Relaxed structures from a DFT study of an O vacancy in amorphous In-Ga oxide (In:Ga = 1:1)

They can include metastable forms and reference structures, such as a clean host or a free molecule. Learned potentials proposed many of the starting structures, and made any amorphous part.

A periodic cell (Ga36In36O107, charge +2), relaxed in HSE06:
179
Lattice="13.1439 0 0 0 13.1439 0 0 0 13.1439" pbc="T T T"
Ga 3.538 6.367 0.023
O 6.207 8.005 0.132
O 3.809 12.894 0.074
In 10.488 7.256 0.195
Ga 12.55 10.151 0.192
O 12.783 4.042 0.308
In 2.962 10.758 0.434
O 9.636 5.317 0.461
Ga 7.977 0.245 0.646
O 12.661 0.829 0.566
Ga 5.42 3.554 0.595
In 7.37 6.294 0.586
O 11.178 11.425 0.879
Ga 8.349 3.056 1.024
O 7.048 4.311 1.079
O 12.262 6.584 1.092
In 0.749 2.478 1.349
O 8.849 7.868 1.285
In 8.585 10.006 1.303
O 3.463 7.524 1.42
In 11.234 4.462 1.568
O 7.327 1.651 1.663
O 7.87 11.968 1.834
Ga 11.717 12.97 1.812
O 4.553 2.709 1.949
O 9.9 2.971 1.932
O 12.848 9.525 1.908
O 2.012 11.793 1.887
In 5.353 8.402 2.001
In 3.344 0.283 2.086
O 4.415 10.409 2.132
O 10.135 0.395 2.643
O 1.655 4.034 2.574
O 6.629 6.733 2.586
O 7.005 9.534 2.7
O 1.943 1.483 2.928
O 5.199 0.221 2.996
O 12.346 2.325 2.997
In 12.562 7.792 2.971
In 6.114 11.511 3.044
O 9.644 10.037 3.135
Ga 3.3 3.524 3.222
In 0.695 10.853 3.235
Ga 5.886 2.004 3.288
O 4.039 5.274 3.252
In 2.748 6.976 3.324
O 12.718 12.585 3.317
In 8.408 7.897 3.401
Ga 10.497 2.062 3.497
O 11.579 5.064 3.492
O 2.046 9.052 3.531
Ga 5.842 5.419 3.639
O 6.649 3.792 3.712
In 9.293 12.024 3.711
O 0.8 6.551 3.807
Ga 3.632 10.056 3.826
O 10.662 7.54 3.933
O 4.484 8.246 3.982
In 0.36 4.503 4.132
In 0.405 1.132 4.413
O 4.295 2.563 4.476
O 8.477 6.026 4.518
O 9.561 3.42 4.639
Ga 10.283 5.713 4.598
O 12.768 9.457 4.665
O 7.128 1.647 4.827
O 2.433 11.241 4.762
O 7.446 11.946 4.806
O 5.109 10.732 4.871
In 10.666 9.436 4.97
Ga 7.782 3.393 5.112
O 10.7 1.188 5.252
O 5.743 6.064 5.385
O 8.363 8.673 5.368
O 10.365 11.451 5.408
O 12.799 3.038 5.523
O 2.032 4.382 5.522
In 1.492 9.184 5.606
O 2.8 7.304 5.738
Ga 4.64 7.51 5.703
In 6.901 10.099 5.842
Ga 6.746 0.221 5.851
Ga 3.782 1.774 6.026
O 4.914 0.265 6.137
O 1.95 1.51 6.13
O 13.082 13.052 6.118
Ga 11.271 12.833 6.16
In 10.854 3.036 6.347
O 10.701 5.249 6.302
In 7.53 6.714 6.255
In 3.743 11.672 6.455
Ga 2.321 5.782 6.654
O 5.934 8.327 6.71
O 7.256 4.263 6.805
O 10.756 8.837 7.022
In 0.964 3.301 7.106
O 2.835 9.909 7.054
O 0.802 8.342 7.383
O 9.128 2.394 7.477
O 7.637 13.081 7.493
Ga 0.994 0.384 7.596
O 3.891 5.693 7.615
O 4.175 2.498 7.713
O 0.961 5.281 7.803
O 7.77 10.038 7.782
O 5.389 11.157 7.751
In 5.316 4.24 7.932
Ga 9.165 8.906 7.944
O 10.681 12.945 7.936
O 8.624 7.101 7.968
Ga 12.294 8.57 7.975
O 2.817 12.987 8.099
Ga 9.154 0.726 8.292
O 11.626 3.649 8.284
In 10.666 5.522 8.288
Ga 8.136 3.613 8.396
Ga 2.359 8.808 8.464
O 0.516 1.934 8.575
In 5.831 9.31 8.634
O 0.338 12.17 8.733
Ga 6.455 12.308 8.7
O 4.097 8.269 8.941
O 12.031 6.907 8.979
Ga 3.967 1.082 9.1
O 5.918 5.992 9.309
O 6.647 3.338 9.443
O 9.015 4.903 9.382
Ga 3.913 6.473 9.374
O 12.012 9.677 9.394
O 5.769 0.676 9.477
Ga 0.534 5.908 9.542
In 11.642 11.811 9.533
O 1.995 7.07 9.564
Ga 12.347 2.801 9.807
O 9.203 8.893 9.854
O 1.916 9.778 9.948
In 2.003 11.794 9.879
O 8.817 1.293 10.011
In 7.864 6.928 9.992
O 6.788 11.232 10.19
O 3.761 4.866 10.329
O 0.469 4.212 10.384
O 9.775 11.671 10.427
O 3.14 1.98 10.476
O 6.539 8.563 10.475
In 11.272 8.235 10.648
Ga 8.413 10.426 10.63
O 3.779 12.617 10.555
O 11.816 1.007 10.696
In 6.956 1.728 10.956
O 10.918 3.282 11.038
In 5.731 4.703 11.049
In 2.313 3.731 11.333
O 10.028 6.72 11.291
Ga 10.049 1.646 11.423
O 0.049 6.909 11.434
In 1.716 8.299 11.383
In 9.466 4.654 11.554
O 1.387 12.902 11.569
O 7.519 5.699 11.667
O 3.714 7.567 11.718
O 12.11 11.599 11.721
In 5.364 12.045 11.715
Ga 5.274 8.592 11.83
Ga 2.871 0.806 11.929
Ga 12.842 0.163 12.018
O 5.586 2.859 12.047
O 6.849 0.121 12.333
O 8.595 2.773 12.279
O 4.57 10.233 12.306
Ga 10.263 11.738 12.325
O 8.762 10.536 12.487
O 11.323 8.997 12.558
O 2.023 5.431 12.749
O 9.641 0.324 12.779
O 1.248 9.801 12.765
O 2.135 2.287 12.885
Ga 0.221 5.721 12.923
O 4.936 5.237 13.057

A periodic cell (Ga36In36O107, charge +2), relaxed in r2SCAN:
179
Lattice="13.1439 0 0 0 13.1439 0 0 0 13.1439" pbc="T T T"
Ga 3.522 6.439 0.005
O 6.153 8.258 0.119
O 3.717 12.864 0.129
O 12.93 3.933 0.203
In 10.503 7.251 0.244
Ga 12.748 9.963 0.41
O 12.725 0.852 0.495
O 9.738 5.235 0.499
In 2.711 10.901 0.486
In 7.189 6.466 0.57
Ga 8.026 0.416 0.657
Ga 5.503 3.727 0.67
O 11.348 11.321 0.932
O 12.271 6.393 1.027
Ga 8.456 3.275 1.123
O 7.099 4.484 1.226
O 8.771 7.936 1.15
In 8.499 10.069 1.18
In 0.884 2.445 1.341
O 0.831 11.347 1.332
O 3.39 7.6 1.405
In 11.388 4.349 1.56
O 7.443 1.809 1.723
In 3.773 0.985 1.772
O 7.97 12.095 1.794
Ga 12.204 12.765 1.773
O 4.704 2.856 2.035
In 5.215 8.617 1.966
O 12.607 9.045 2.012
O 4.174 10.625 2.139
O 9.879 3.093 2.239
O 10.504 0.305 2.457
O 1.929 1.025 2.609
O 6.528 6.962 2.555
O 6.893 9.733 2.589
O 1.882 3.868 2.686
O 12.453 2.709 2.819
O 5.366 0.398 2.963
O 9.56 10.018 3.039
In 12.373 7.319 3.059
In 6.133 11.663 3.051
In 0.327 10.473 3.235
Ga 10.832 1.909 3.333
Ga 6.128 2.122 3.335
In 2.816 7.04 3.335
In 8.376 7.982 3.305
O 4.254 5.444 3.422
O 11.607 5.262 3.51
O 12.805 12.428 3.507
In 9.415 12.06 3.553
Ga 3.405 3.838 3.72
Ga 6.166 5.563 3.736
O 2.031 9.27 3.66
O 6.786 3.844 3.855
O 0.918 6.469 3.887
O 10.458 7.521 3.886
Ga 3.593 10.3 3.908
In 0.354 4.338 4.049
O 4.434 8.415 3.979
O 8.283 6.034 4.257
In 1.316 0.269 4.439
O 4.47 2.576 4.54
Ga 10.091 5.577 4.575
O 2.612 11.76 4.697
O 12.656 9.242 4.805
O 7.555 11.998 4.764
O 7.329 1.667 4.877
O 5.136 10.873 4.881
O 9.665 3.729 5.023
In 10.539 9.357 4.99
O 10.757 1.189 5.067
Ga 7.877 3.406 5.308
O 8.385 8.709 5.328
O 10.471 11.452 5.257
O 2.286 4.296 5.385
O 5.919 6.183 5.499
In 1.395 8.883 5.62
O 12.706 3.323 5.651
O 2.889 7.263 5.721
Ga 4.744 7.595 5.655
In 6.964 10.168 5.789
Ga 6.921 0.245 5.902
O 2.142 1.48 6.029
Ga 11.424 12.827 5.963
Ga 3.984 1.78 6.09
O 0.101 12.966 6.143
O 5.088 0.29 6.256
In 7.841 6.713 6.273
O 10.006 6.116 6.353
In 10.884 2.773 6.476
In 3.768 11.744 6.528
Ga 2.46 5.698 6.589
O 5.907 8.544 6.651
O 2.697 9.959 6.891
In 1.115 3.213 6.97
O 7.351 4.206 6.963
O 10.699 9.062 7.116
O 9.112 2.182 7.491
O 0.771 8.245 7.461
O 1.029 5.217 7.647
O 3.945 5.636 7.63
O 7.646 13.015 7.574
Ga 0.942 0.353 7.714
O 10.891 13.124 7.742
O 4.177 2.571 7.762
O 7.705 10.197 7.789
In 5.457 4.292 7.961
Ga 12.236 8.578 7.984
O 5.162 11.211 8.012
Ga 9.129 9.108 8.084
O 2.794 13.04 8.141
In 10.508 5.593 8.229
O 8.464 7.359 8.164
O 11.497 3.75 8.274
Ga 2.372 8.847 8.375
Ga 9.224 0.468 8.461
O 0.438 1.976 8.466
Ga 8.255 3.376 8.595
In 5.813 9.317 8.6
O 4.066 8.233 8.789
O 0.349 12.169 8.846
Ga 6.369 12.366 8.751
O 11.992 6.888 8.923
Ga 3.955 1.167 9.112
O 8.954 4.901 9.417
Ga 0.512 5.878 9.366
O 5.893 6.058 9.371
Ga 3.909 6.468 9.369
O 12.096 9.685 9.435
In 11.562 11.781 9.372
O 5.749 0.781 9.51
O 1.986 7 9.518
O 6.645 3.373 9.552
O 9.498 12.062 9.704
Ga 12.316 2.92 9.781
O 1.991 9.754 9.907
In 2.064 11.761 9.906
O 8.816 1.604 9.994
O 9.279 9.19 9.95
In 7.804 7.037 10.105
O 0.492 4.234 10.309
O 6.751 11.371 10.295
O 2.961 1.984 10.426
O 3.763 4.862 10.355
O 6.458 8.657 10.475
Ga 8.473 10.761 10.543
O 3.784 12.702 10.62
O 11.843 1.22 10.65
In 11.296 8.271 10.703
In 6.927 1.791 11.037
O 10.942 3.454 11.081
In 5.721 4.751 11.071
In 2.323 3.754 11.349
O 9.896 6.856 11.303
In 1.7 8.195 11.283
Ga 10.075 1.816 11.437
O 13.113 6.863 11.362
O 11.841 11.813 11.494
In 9.435 4.758 11.572
O 3.74 7.542 11.634
O 1.359 12.824 11.62
O 7.48 5.761 11.74
Ga 5.173 8.717 11.799
In 5.346 12.052 11.807
Ga 12.805 0.229 11.899
Ga 2.831 0.782 11.884
O 5.554 2.942 12.153
O 4.387 10.302 12.327
O 8.611 2.86 12.387
O 8.887 10.783 12.387
O 6.771 0.228 12.45
O 11.4 8.997 12.625
Ga 10.385 11.862 12.598
O 9.649 0.428 12.732
O 2.042 5.456 12.717
O 1.286 9.549 12.739
Ga 0.203 5.652 12.79
O 2.406 2.276 12.986
O 5.016 5.413 13.133

A periodic cell (Ga36In36O107, charge +2), relaxed in HSE06:
179
Lattice="13.1439 0 0 0 13.1439 0 0 0 13.1439" pbc="T T T"
Ga 3.524 6.427 0.012
O 6.139 8.245 0.123
O 3.697 12.876 0.131
O 12.926 3.944 0.226
In 10.492 7.235 0.228
Ga 12.768 9.937 0.421
O 12.754 0.838 0.504
O 9.755 5.22 0.482
In 2.727 10.899 0.489
Ga 8.012 0.412 0.646
In 7.173 6.464 0.566
Ga 5.53 3.715 0.666
O 11.399 11.312 0.91
O 12.256 6.397 1.024
Ga 8.474 3.269 1.111
O 8.77 7.924 1.144
O 7.121 4.484 1.207
In 8.475 10.058 1.17
In 0.893 2.45 1.348
O 0.861 11.324 1.349
O 3.406 7.571 1.427
In 11.381 4.347 1.562
O 7.453 1.812 1.71
In 3.778 0.974 1.782
O 7.975 12.092 1.788
Ga 12.263 12.735 1.769
O 4.727 2.831 2.013
In 5.214 8.607 1.973
O 12.636 9.034 2.028
O 4.166 10.612 2.14
O 9.895 3.069 2.23
O 10.551 0.26 2.463
O 1.945 1.032 2.62
O 6.536 6.961 2.557
O 6.88 9.742 2.561
O 1.876 3.855 2.712
O 12.461 2.715 2.813
O 5.378 0.39 2.947
In 12.367 7.305 3.043
O 9.55 10.005 3.012
In 6.14 11.662 3.052
In 0.342 10.458 3.244
Ga 10.861 1.875 3.301
Ga 6.116 2.129 3.324
In 2.806 7.05 3.347
In 8.404 7.981 3.293
O 11.587 5.265 3.506
O 4.232 5.45 3.466
In 9.418 12.036 3.526
O 12.855 12.414 3.504
Ga 6.141 5.58 3.743
O 2.036 9.277 3.697
Ga 3.377 3.85 3.771
O 6.763 3.864 3.853
O 0.911 6.463 3.857
O 10.486 7.541 3.913
Ga 3.6 10.306 3.91
In 0.339 4.345 4.038
O 4.424 8.413 3.976
O 8.306 6.061 4.26
In 1.342 0.258 4.445
O 4.45 2.57 4.537
Ga 10.095 5.587 4.602
O 2.639 11.765 4.719
O 12.669 9.286 4.838
O 7.563 12.004 4.757
O 7.303 1.681 4.873
O 5.152 10.87 4.867
In 10.555 9.367 5
O 10.775 1.205 5.053
O 9.633 3.759 5.059
O 10.485 11.457 5.22
Ga 7.848 3.42 5.297
O 8.383 8.732 5.3
O 2.266 4.303 5.401
O 5.943 6.223 5.497
O 12.68 3.377 5.649
In 1.397 8.905 5.647
O 2.886 7.265 5.739
Ga 4.739 7.609 5.651
In 6.97 10.178 5.78
Ga 6.915 0.249 5.891
O 2.134 1.494 6.027
Ga 11.423 12.833 5.951
Ga 3.977 1.768 6.09
O 0.098 12.988 6.136
O 5.082 0.277 6.239
In 7.855 6.763 6.249
O 9.994 6.131 6.382
In 10.868 2.777 6.455
In 3.779 11.734 6.543
Ga 2.459 5.698 6.604
O 5.881 8.589 6.633
O 2.696 9.963 6.91
In 1.075 3.223 6.962
O 7.307 4.159 6.963
O 10.68 9.057 7.126
O 9.144 2.192 7.528
O 0.761 8.265 7.473
O 3.943 5.597 7.638
O 7.637 13.041 7.57
Ga 0.939 0.356 7.709
O 1.037 5.214 7.666
O 10.877 13.097 7.727
O 4.203 2.536 7.765
O 7.692 10.219 7.772
In 5.444 4.257 7.979
Ga 12.221 8.57 7.989
O 5.159 11.213 8.033
O 8.366 7.415 8.147
Ga 9.108 9.127 8.094
O 2.787 13.037 8.14
In 10.546 5.564 8.225
O 11.518 3.74 8.25
Ga 2.374 8.841 8.387
Ga 9.225 0.467 8.463
O 0.444 1.98 8.456
Ga 8.24 3.404 8.564
In 5.805 9.314 8.586
O 4.068 8.213 8.774
O 0.339 12.172 8.838
Ga 6.387 12.354 8.752
O 11.991 6.882 8.93
Ga 3.953 1.147 9.121
O 8.955 4.928 9.382
Ga 0.52 5.884 9.386
O 5.878 6.023 9.377
Ga 3.908 6.452 9.359
O 12.074 9.677 9.437
In 11.558 11.771 9.361
O 5.741 0.749 9.535
O 1.992 7.006 9.521
O 6.659 3.365 9.555
O 9.501 12.038 9.676
Ga 12.315 2.929 9.78
O 2.004 9.758 9.913
In 2.042 11.762 9.902
O 8.812 1.559 10.016
O 9.267 9.192 9.953
In 7.761 7.018 10.075
O 0.496 4.231 10.311
O 6.765 11.369 10.303
O 2.988 1.989 10.439
O 3.757 4.875 10.388
O 6.423 8.639 10.457
Ga 8.485 10.768 10.557
O 3.758 12.691 10.623
O 11.851 1.26 10.676
In 11.279 8.277 10.707
In 6.934 1.779 11.026
O 10.912 3.472 11.036
In 5.718 4.742 11.078
In 2.318 3.751 11.349
O 9.906 6.853 11.303
In 1.704 8.202 11.284
Ga 10.07 1.825 11.43
O 13.14 6.856 11.364
O 11.815 11.85 11.473
In 9.425 4.766 11.559
O 1.344 12.839 11.594
O 7.478 5.771 11.728
O 3.723 7.56 11.667
Ga 5.167 8.722 11.805
In 5.336 12.064 11.779
Ga 12.8 0.241 11.899
Ga 2.813 0.784 11.886
O 5.592 2.946 12.147
O 4.409 10.319 12.338
O 6.757 0.225 12.444
O 8.629 2.867 12.381
O 8.909 10.779 12.399
O 11.426 8.964 12.63
Ga 10.396 11.874 12.617
O 9.644 0.43 12.74
O 2.044 5.444 12.736
O 1.3 9.553 12.738
Ga 0.21 5.655 12.803
O 2.373 2.284 12.968
O 5.02 5.4 13.137

A periodic cell (Ga36In36O107, charge +2), relaxed in r2SCAN:
179
Lattice="13.1439 0 0 0 13.1439 0 0 0 13.1439" pbc="T T T"
O 6.236 8.186 0.118
O 3.745 12.829 0.083
O 12.96 3.934 0.167
In 10.554 7.318 0.182
Ga 12.803 10.002 0.368
In 2.782 10.827 0.448
O 12.675 0.867 0.506
O 9.684 5.366 0.458
Ga 8.014 0.373 0.613
Ga 5.473 3.708 0.586
In 7.361 6.433 0.562
O 12.297 6.407 0.935
O 11.322 11.385 0.939
Ga 8.383 3.199 1.033
O 7.081 4.453 1.13
O 8.863 7.967 1.211
In 8.55 10.078 1.208
In 0.845 2.431 1.336
O 0.916 11.283 1.264
In 11.363 4.36 1.444
O 3.438 7.633 1.352
In 3.745 0.972 1.714
O 7.389 1.759 1.669
O 7.946 12.072 1.77
Ga 11.961 12.92 1.816
O 4.697 2.832 1.959
O 9.9 3.03 1.954
In 5.291 8.573 1.956
O 12.54 9.072 1.966
O 4.233 10.6 2.102
O 10.355 0.435 2.57
O 1.923 1.04 2.594
O 1.83 3.858 2.649
O 6.629 6.909 2.561
O 6.935 9.707 2.613
O 12.368 2.742 2.807
O 5.319 0.386 2.948
In 12.346 7.326 2.985
In 6.12 11.654 3.013
O 9.593 10.076 3.082
In 0.313 10.525 3.149
Ga 6.076 2.124 3.276
O 4.157 5.447 3.268
In 2.76 7.092 3.265
Ga 10.662 2.114 3.445
O 11.569 5.291 3.376
In 8.413 7.963 3.366
O 12.764 12.47 3.428
Ga 6.003 5.538 3.645
O 2.021 9.27 3.583
In 9.368 12.108 3.619
Ga 3.328 3.851 3.702
O 6.755 3.883 3.733
O 0.882 6.468 3.808
Ga 3.586 10.295 3.844
O 4.431 8.402 3.939
In 0.296 4.346 3.991
O 10.495 7.53 3.992
In 1.273 0.278 4.401
O 4.459 2.628 4.491
O 8.348 6.034 4.494
O 9.655 3.567 4.616
Ga 10.149 5.567 4.566
O 2.575 11.736 4.646
O 7.284 1.721 4.823
O 12.683 9.382 4.779
O 5.116 10.85 4.845
O 7.509 12.022 4.755
In 10.576 9.454 4.96
O 10.772 1.293 5.159
Ga 7.878 3.481 5.16
O 8.366 8.743 5.339
O 10.44 11.531 5.324
O 2.29 4.32 5.355
O 5.765 6.138 5.395
O 12.761 3.287 5.599
Ga 4.67 7.605 5.631
In 1.405 8.997 5.578
O 2.829 7.294 5.669
In 6.924 10.189 5.8
Ga 6.92 0.3 5.867
O 2.149 1.473 5.982
Ga 3.976 1.802 6.029
Ga 11.412 12.931 5.992
O 0.106 12.954 6.12
O 5.087 0.323 6.202
O 10.562 5.309 6.322
In 7.566 6.77 6.297
In 10.874 3.058 6.43
In 3.776 11.775 6.462
Ga 2.443 5.723 6.556
O 5.95 8.424 6.649
O 7.353 4.281 6.85
O 2.774 9.96 6.856
In 1.123 3.207 6.953
O 10.749 8.947 7.03
O 0.818 8.276 7.403
O 9.149 2.277 7.452
O 7.695 13.056 7.523
O 1.06 5.202 7.647
O 3.972 5.706 7.556
Ga 0.961 0.351 7.681
O 4.168 2.574 7.716
O 10.916 0.01 7.788
O 7.751 10.107 7.762
O 5.321 11.199 7.8
In 5.423 4.289 7.915
Ga 12.293 8.597 7.939
O 8.677 7.205 8.012
Ga 9.191 9.036 7.991
O 2.823 13.02 8.097
In 10.573 5.619 8.296
Ga 2.404 8.852 8.335
Ga 9.258 0.538 8.423
O 11.569 3.75 8.37
O 0.533 1.966 8.48
Ga 8.241 3.472 8.479
In 5.85 9.343 8.607
Ga 6.427 12.368 8.687
O 4.104 8.277 8.785
O 0.359 12.158 8.8
O 12.068 6.922 8.899
Ga 3.966 1.15 9.061
O 5.964 6.079 9.272
Ga 3.961 6.491 9.321
O 8.969 4.911 9.409
Ga 0.562 5.859 9.365
O 12.066 9.714 9.365
In 11.568 11.818 9.371
O 5.757 0.75 9.461
O 6.658 3.373 9.457
O 2.039 6.998 9.464
O 9.495 12.01 9.691
Ga 12.365 2.902 9.817
O 9.258 9.087 9.872
O 1.978 9.745 9.861
In 2.041 11.754 9.889
O 8.852 1.559 9.978
In 7.915 7.044 10.027
O 3.83 4.844 10.248
O 6.741 11.299 10.2
O 0.551 4.228 10.342
O 3.03 1.965 10.416
O 6.527 8.62 10.448
Ga 8.482 10.689 10.487
O 3.785 12.651 10.576
O 11.864 1.202 10.652
In 11.387 8.264 10.655
In 6.949 1.79 10.966
In 5.78 4.781 11.012
O 10.975 3.436 11.152
O 9.982 6.845 11.235
In 1.773 8.172 11.236
In 2.412 3.744 11.327
O 0.024 6.855 11.3
Ga 10.083 1.797 11.425
O 11.868 11.796 11.494
In 9.457 4.752 11.555
O 3.814 7.52 11.581
O 1.357 12.837 11.594
O 7.52 5.796 11.682
In 5.367 12.028 11.746
Ga 5.268 8.666 11.795
Ga 12.807 0.219 11.928
Ga 2.85 0.758 11.859
O 5.563 2.945 12.057
O 8.574 2.85 12.302
O 4.477 10.255 12.31
O 6.798 0.201 12.366
O 8.888 10.725 12.351
O 11.447 9.063 12.555
Ga 10.377 11.824 12.552
O 9.653 0.404 12.722
O 2.087 5.465 12.66
Ga 0.244 5.632 12.725
O 1.333 9.495 12.696
O 2.412 2.245 12.974
O 5.014 5.383 13.052
Ga 3.562 6.445 13.119

A periodic cell (Ga36In36O107, charge +2), relaxed in HSE06:
179
Lattice="13.1439 0 0 0 13.1439 0 0 0 13.1439" pbc="T T T"
O 6.216 8.187 0.122
O 3.722 12.847 0.085
O 12.951 3.953 0.187
In 10.534 7.306 0.171
O 9.701 5.351 0.442
Ga 12.826 9.982 0.388
In 2.796 10.831 0.448
O 12.698 0.86 0.512
Ga 8.003 0.371 0.603
Ga 5.496 3.704 0.578
In 7.324 6.436 0.554
O 12.279 6.419 0.934
O 11.371 11.387 0.927
Ga 8.399 3.2 1.027
O 7.099 4.457 1.118
O 8.849 7.957 1.198
In 8.525 10.07 1.203
In 0.851 2.44 1.336
O 0.952 11.249 1.288
In 11.355 4.359 1.446
O 3.45 7.604 1.374
In 3.749 0.961 1.728
O 7.405 1.763 1.661
O 7.953 12.071 1.766
Ga 11.998 12.91 1.822
O 4.718 2.807 1.93
O 9.903 3.033 1.972
In 5.286 8.569 1.964
O 12.571 9.066 1.991
O 4.229 10.592 2.111
O 10.395 0.413 2.589
O 1.935 1.052 2.6
O 6.628 6.91 2.562
O 6.921 9.715 2.589
O 1.828 3.853 2.663
O 12.373 2.751 2.802
O 5.335 0.374 2.926
In 12.342 7.311 2.967
In 6.122 11.649 3.015
O 9.585 10.063 3.061
In 0.331 10.515 3.165
Ga 6.072 2.123 3.264
O 4.147 5.446 3.309
In 2.76 7.094 3.274
In 8.438 7.955 3.346
Ga 10.681 2.104 3.44
O 11.558 5.294 3.373
O 12.814 12.461 3.422
O 2.029 9.274 3.623
In 9.368 12.09 3.591
Ga 3.312 3.854 3.731
O 6.737 3.887 3.738
Ga 5.996 5.545 3.651
O 0.881 6.47 3.784
O 4.423 8.397 3.939
Ga 3.592 10.3 3.855
In 0.289 4.353 3.974
O 10.516 7.545 3.996
In 1.301 0.269 4.405
O 4.441 2.609 4.475
O 8.363 6.057 4.482
O 9.639 3.572 4.631
Ga 10.148 5.556 4.574
O 2.61 11.751 4.661
O 7.518 12.02 4.747
O 7.265 1.718 4.821
O 12.694 9.425 4.814
O 5.133 10.841 4.845
In 10.59 9.459 4.957
O 10.798 1.314 5.164
Ga 7.862 3.471 5.154
O 8.36 8.75 5.303
O 10.456 11.536 5.281
O 2.28 4.315 5.36
O 5.791 6.163 5.397
O 12.735 3.36 5.599
Ga 4.672 7.611 5.625
In 1.402 8.988 5.596
O 2.835 7.284 5.691
In 6.936 10.187 5.779
Ga 6.911 0.291 5.86
O 2.145 1.49 5.972
Ga 3.974 1.79 6.025
Ga 11.414 12.934 5.983
O 0.107 12.974 6.117
O 5.079 0.304 6.186
O 10.511 5.317 6.342
In 7.583 6.823 6.263
In 10.861 3.069 6.425
In 3.781 11.763 6.479
Ga 2.458 5.705 6.56
O 5.946 8.446 6.63
O 7.334 4.236 6.845
In 1.09 3.205 6.936
O 2.767 9.958 6.856
O 10.727 8.961 7.037
O 0.802 8.296 7.418
O 9.178 2.278 7.488
O 7.678 13.069 7.525
O 3.977 5.65 7.563
Ga 0.951 0.348 7.686
O 4.206 2.544 7.711
O 1.079 5.191 7.652
O 7.731 10.113 7.738
O 5.29 11.204 7.848
O 10.9 13.117 7.776
In 5.437 4.26 7.917
Ga 12.269 8.587 7.942
O 8.626 7.231 8.004
Ga 9.17 9.049 8.008
O 2.811 13.021 8.096
In 10.593 5.599 8.309
Ga 2.404 8.849 8.335
Ga 9.256 0.527 8.425
O 11.587 3.752 8.355
O 0.53 1.969 8.463
Ga 8.238 3.489 8.459
In 5.832 9.337 8.585
O 4.102 8.246 8.746
Ga 6.432 12.36 8.698
O 0.347 12.154 8.803
O 12.07 6.909 8.9
Ga 3.962 1.142 9.068
O 5.954 6.053 9.277
Ga 3.962 6.468 9.3
O 8.971 4.927 9.391
Ga 0.578 5.856 9.358
O 12.036 9.691 9.374
In 11.559 11.795 9.362
O 5.747 0.729 9.486
O 6.675 3.367 9.456
O 2.043 7.001 9.466
O 9.496 11.976 9.662
Ga 12.359 2.918 9.819
O 9.214 9.077 9.881
O 2.006 9.752 9.86
In 2.025 11.758 9.891
O 8.848 1.512 9.998
In 7.887 7.053 10.012
O 6.754 11.309 10.219
O 0.553 4.234 10.339
O 3.824 4.865 10.29
O 3.044 1.974 10.421
O 6.479 8.609 10.425
Ga 8.486 10.692 10.505
O 3.76 12.652 10.582
O 11.87 1.242 10.674
In 11.42 8.242 10.679
In 6.956 1.785 10.957
In 5.783 4.781 11.01
O 10.949 3.455 11.12
O 9.998 6.847 11.235
In 1.781 8.183 11.231
In 2.401 3.748 11.324
O 0.044 6.867 11.311
Ga 10.079 1.806 11.421
In 9.446 4.764 11.546
O 11.841 11.831 11.473
O 3.795 7.546 11.614
O 1.342 12.852 11.575
O 7.521 5.816 11.671
In 5.354 12.049 11.725
Ga 5.255 8.682 11.8
Ga 12.799 0.232 11.926
Ga 2.829 0.768 11.859
O 5.602 2.96 12.047
O 8.589 2.857 12.3
O 4.491 10.281 12.321
O 6.78 0.207 12.367
O 8.906 10.725 12.367
O 11.467 9.038 12.573
Ga 10.387 11.833 12.572
O 9.648 0.404 12.728
O 2.085 5.462 12.675
Ga 0.248 5.646 12.743
O 1.343 9.509 12.682
O 2.375 2.263 12.949
O 5.023 5.383 13.057
Ga 3.563 6.437 13.121
